Relaxed structures: Im-3m Fe(100) on Fm-3m MgO(100)

1 cell of Fe(100) on 1 of MgO(100), with [010] along [011]; the film is strained by +3.6% and +3.6% in the plane and −4.0% along its normal. The learned potential PET-MAD placed the film on the substrate, for up to three pairs of terminations. DFT then relaxed up to 6 Å on each side of the interface, with the rest of the substrate held and the rest of the film rigid, and the same atoms of each slab alone.

The strained slab of Im-3m Fe(100) alone (Fe9), relaxed in r2SCAN+rVV10:
9
Lattice="2.9591 0 0 0 2.9591 0 0 0 24" pbc="T T F"
Fe 1.484 1.479 6.6
Fe 0.005 2.958 7.857
Fe 1.484 1.478 9.266
Fe 0.005 2.958 10.626
Fe 1.484 1.478 12
Fe 0.005 2.958 13.37
Fe 1.484 1.478 14.74
Fe 0.005 2.958 16.111
Fe 1.484 1.478 17.481
